Relaxed structures: Fm-3m KCl(100) on P-3m1 BaMg2Bi2(0001)

8 cells of KCl(100) on 7 of BaMg2Bi2(0001), with [01-1] along [1-100]; the film is strained by −3.6% and −4.6% in the plane and +0.8% along its normal. The learned potential PET-MAD placed the film on the substrate, for up to three pairs of terminations. DFT then relaxed up to 6 Å on each side of the interface, with the rest of the substrate held and the rest of the film rigid, and the same atoms of each slab alone.

The interface (21 Ba, 42 Bi, 48 Cl, 48 K and 42 Mg atoms), relaxed in r2SCAN+rVV10:
201
Lattice="0 8.4186 0 -17.0117 -4.2093 0 0 0 56" pbc="T T F"
Mg -14.585 -2.804 7.535
Mg -12.155 1.406 7.535
Mg -7.294 1.406 7.535
Mg -2.434 1.406 7.535
Mg -9.724 5.615 7.535
Mg -4.864 5.615 7.535
Mg -0.003 5.615 7.535
Bi -12.152 -1.402 8.088
Bi -7.291 -1.402 8.088
Bi -14.582 2.807 8.088
Bi -9.722 2.807 8.088
Bi -4.861 2.807 8.088
Bi -0.001 2.807 8.088
Bi -2.431 7.017 8.088
Ba -17.009 -4.205 10.388
Ba -14.579 0.004 10.388
Ba -9.718 0.004 10.388
Ba -4.858 0.004 10.388
Ba -12.149 4.213 10.388
Ba -7.288 4.213 10.388
Ba -2.428 4.213 10.388
Bi -14.582 -2.806 12.591
Bi -12.151 1.403 12.591
Bi -7.291 1.403 12.591
Bi -2.43 1.403 12.591
Bi -9.721 5.612 12.591
Bi -4.861 5.612 12.591
Bi 0 5.612 12.591
Mg -12.151 -1.403 13.523
Mg -7.291 -1.403 13.523
Mg -14.582 2.806 13.523
Mg -9.721 2.806 13.523
Mg -4.861 2.806 13.523
Mg 0 2.806 13.523
Mg -2.43 7.016 13.523
Mg -14.582 -2.806 15.537
Mg -12.151 1.403 15.537
Mg -7.291 1.403 15.537
Mg -2.43 1.403 15.537
Mg -9.721 5.612 15.537
Mg -4.861 5.612 15.537
Mg 0 5.612 15.537
Bi -12.151 -1.403 16.469
Bi -7.291 -1.403 16.469
Bi -14.582 2.806 16.469
Bi -9.721 2.806 16.469
Bi -4.861 2.806 16.469
Bi 0 2.806 16.469
Bi -2.43 7.016 16.469
Ba -14.582 0 18.654
Ba -9.721 0 18.654
Ba -4.861 0 18.654
Ba 0 0 18.654
Ba -12.151 4.209 18.654
Ba -7.291 4.209 18.654
Ba -2.43 4.209 18.654
Bi -14.582 -2.806 20.839
Bi -12.151 1.403 20.839
Bi -7.291 1.403 20.839
Bi -2.43 1.403 20.839
Bi -9.721 5.612 20.839
Bi -4.861 5.612 20.839
Bi 0 5.612 20.839
Mg -12.151 -1.403 21.771
Mg -7.291 -1.403 21.771
Mg -14.582 2.806 21.771
Mg -9.721 2.806 21.771
Mg -4.861 2.806 21.771
Mg 0 2.806 21.771
Mg -2.43 7.016 21.771
Mg -14.582 -2.806 23.786
Mg -12.151 1.403 23.786
Mg -7.291 1.403 23.786
Mg -2.43 1.403 23.786
Mg -9.721 5.612 23.786
Mg -4.861 5.612 23.786
Mg 0 5.612 23.786
Bi -12.151 -1.403 24.717
Bi -7.291 -1.403 24.717
Bi -14.582 2.806 24.717
Bi -9.721 2.806 24.717
Bi -4.861 2.806 24.717
Bi 0 2.806 24.717
Bi -2.43 7.016 24.717
Ba -14.565 0 26.887
Ba -9.736 0.008 26.934
Ba -4.881 -0.012 26.905
Ba -16.992 4.197 26.906
Ba -12.139 4.217 26.933
Ba -7.311 4.21 26.887
Ba -2.431 4.22 26.858
Bi -4.821 5.622 29.106
Bi -0.047 5.622 29.108
Bi -14.479 -2.789 29.233
Bi -12.269 1.402 29.152
Bi -7.396 1.421 29.235
Bi -2.43 1.389 29.182
Bi -9.609 5.612 29.152
Mg -16.953 -1.381 29.585
Mg -4.918 2.827 29.58
Mg -7.165 -1.385 29.981
Mg -11.931 -1.348 29.969
Mg -14.715 2.825 29.98
Mg -9.947 2.862 29.967
Mg -2.435 7 29.985
Cl -6.715 -1.295 32.54
Cl -15.18 2.915 32.54
Cl -2.445 7.126 32.535
Cl -11.078 -1.263 32.564
K -4.566 0.881 32.604
K -0.324 0.878 32.604
Cl -10.819 2.949 32.565
K -8.767 0.815 32.715
K -13.133 5.027 32.718
K -13.082 0.856 32.763
K -4.569 5.003 32.768
K -0.321 5.006 32.769
K -8.816 5.068 32.766
Cl -15.214 -1.242 33.006
Cl -6.691 2.967 33.013
Cl -2.444 2.955 33.026
K -10.989 -1.289 35.872
K -6.698 -1.29 35.878
Cl -13.068 0.844 35.89
Cl -8.841 0.786 35.86
Cl -4.582 0.787 35.852
Cl -0.317 0.786 35.852
K -15.212 2.919 35.879
K -10.921 2.921 35.867
Cl -13.069 4.996 35.861
Cl -8.843 5.054 35.892
Cl -4.576 5.05 35.925
Cl -0.323 5.051 35.925
K -2.45 7.134 35.869
K -15.219 -1.292 35.983
K -6.693 2.917 35.987
K -2.45 2.91 35.987
Cl -15.207 -1.295 39.05
Cl -10.954 -1.295 39.05
Cl -6.702 -1.295 39.05
K -13.081 0.809 39.05
K -8.828 0.809 39.05
K -4.575 0.809 39.05
K -0.322 0.809 39.05
Cl -15.207 2.914 39.05
Cl -10.954 2.914 39.05
Cl -6.702 2.914 39.05
Cl -2.449 2.914 39.05
K -13.081 5.019 39.05
K -8.828 5.019 39.05
K -4.575 5.019 39.05
K -0.322 5.018 39.05
Cl -2.449 7.123 39.05
K -15.207 -1.295 42.196
K -10.954 -1.295 42.196
K -6.702 -1.295 42.196
Cl -13.081 0.809 42.196
Cl -8.828 0.809 42.196
Cl -4.575 0.809 42.196
Cl -0.322 0.809 42.196
K -15.207 2.914 42.196
K -10.954 2.914 42.196
K -6.702 2.914 42.196
K -2.449 2.914 42.196
Cl -13.081 5.019 42.196
Cl -8.828 5.019 42.196
Cl -4.575 5.019 42.196
Cl -0.322 5.018 42.196
K -2.449 7.123 42.196
Cl -15.202 -1.291 45.343
Cl -10.95 -1.291 45.343
Cl -6.697 -1.291 45.343
K -13.074 0.814 45.343
K -8.822 0.814 45.343
K -4.569 0.814 45.343
K -0.316 0.814 45.343
Cl -15.202 2.918 45.343
Cl -10.95 2.918 45.343
Cl -6.697 2.918 45.343
Cl -2.444 2.918 45.343
K -13.074 5.023 45.343
K -8.822 5.023 45.343
K -4.569 5.023 45.343
K -0.316 5.023 45.343
Cl -2.444 7.128 45.343
K -15.208 -1.293 48.468
K -10.955 -1.293 48.468
K -6.702 -1.293 48.468
Cl -13.082 0.812 48.491
Cl -8.829 0.812 48.491
Cl -4.576 0.812 48.491
Cl -0.323 0.812 48.491
K -15.208 2.916 48.468
K -10.955 2.916 48.468
K -6.702 2.916 48.468
K -2.449 2.916 48.468
Cl -13.082 5.021 48.491
Cl -8.829 5.021 48.491
Cl -4.576 5.021 48.491
Cl -0.323 5.021 48.491
K -2.449 7.125 48.468

The strained slab of Fm-3m KCl(100) alone (48 Cl and 48 K atoms), relaxed in r2SCAN+rVV10:
96
Lattice="0 8.4186 0 -17.0117 -4.2093 0 0 0 28.8" pbc="T T F"
Cl -15.206 -1.317 6.533
Cl -10.954 -1.317 6.539
Cl -6.702 -1.317 6.537
Cl -15.205 2.893 6.54
Cl -10.954 2.891 6.533
Cl -6.698 2.891 6.538
Cl -2.443 2.89 6.542
Cl -2.448 7.102 6.533
K -13.08 0.789 6.568
K -8.827 0.789 6.551
K -4.574 0.787 6.564
K -0.318 0.786 6.561
K -13.08 4.998 6.555
K -8.826 4.996 6.565
K -4.576 4.998 6.556
K -0.318 4.998 6.559
K -15.203 -1.322 9.68
K -10.954 -1.324 9.681
K -6.703 -1.322 9.679
Cl -13.08 0.782 9.686
Cl -8.829 0.784 9.678
Cl -4.577 0.78 9.684
Cl -0.32 0.782 9.682
K -15.207 2.885 9.682
K -10.956 2.886 9.68
K -6.698 2.888 9.68
K -2.449 2.883 9.684
Cl -13.08 4.991 9.684
Cl -8.828 4.991 9.684
Cl -4.574 4.992 9.686
Cl -0.32 4.991 9.685
K -2.446 7.095 9.677
Cl -15.206 -1.322 12.827
Cl -10.953 -1.322 12.827
Cl -6.7 -1.322 12.827
K -13.079 0.782 12.827
K -8.826 0.782 12.827
K -4.573 0.783 12.827
K -0.32 0.782 12.827
Cl -15.206 2.887 12.827
Cl -10.953 2.887 12.827
Cl -6.7 2.887 12.827
Cl -2.447 2.887 12.827
K -13.079 4.992 12.827
K -8.826 4.992 12.827
K -4.573 4.992 12.827
K -0.32 4.992 12.827
Cl -2.447 7.096 12.827
K -15.206 -1.322 15.973
K -10.953 -1.322 15.973
K -6.7 -1.322 15.973
Cl -13.079 0.782 15.973
Cl -8.826 0.782 15.973
Cl -4.573 0.783 15.973
Cl -0.32 0.782 15.973
K -15.206 2.887 15.973
K -10.953 2.887 15.973
K -6.7 2.887 15.973
K -2.447 2.887 15.973
Cl -13.079 4.992 15.973
Cl -8.826 4.992 15.973
Cl -4.573 4.992 15.973
Cl -0.32 4.992 15.973
K -2.447 7.096 15.973
Cl -15.201 -1.318 19.12
Cl -10.948 -1.318 19.12
Cl -6.695 -1.318 19.12
K -13.073 0.787 19.12
K -8.82 0.787 19.12
K -4.567 0.787 19.12
K -0.314 0.787 19.12
Cl -15.201 2.892 19.12
Cl -10.948 2.892 19.12
Cl -6.695 2.892 19.12
Cl -2.442 2.892 19.12
K -13.073 4.997 19.12
K -8.82 4.997 19.12
K -4.567 4.997 19.12
K -0.314 4.997 19.12
Cl -2.442 7.101 19.12
K -15.206 -1.32 22.245
K -10.953 -1.32 22.245
K -6.7 -1.32 22.245
K -15.206 2.889 22.245
K -10.953 2.889 22.245
K -6.7 2.889 22.245
K -2.447 2.889 22.245
K -2.447 7.099 22.245
Cl -13.08 0.785 22.268
Cl -8.827 0.785 22.268
Cl -4.574 0.785 22.268
Cl -0.321 0.785 22.268
Cl -13.08 4.994 22.268
Cl -8.827 4.994 22.268
Cl -4.574 4.994 22.268
Cl -0.321 4.994 22.268
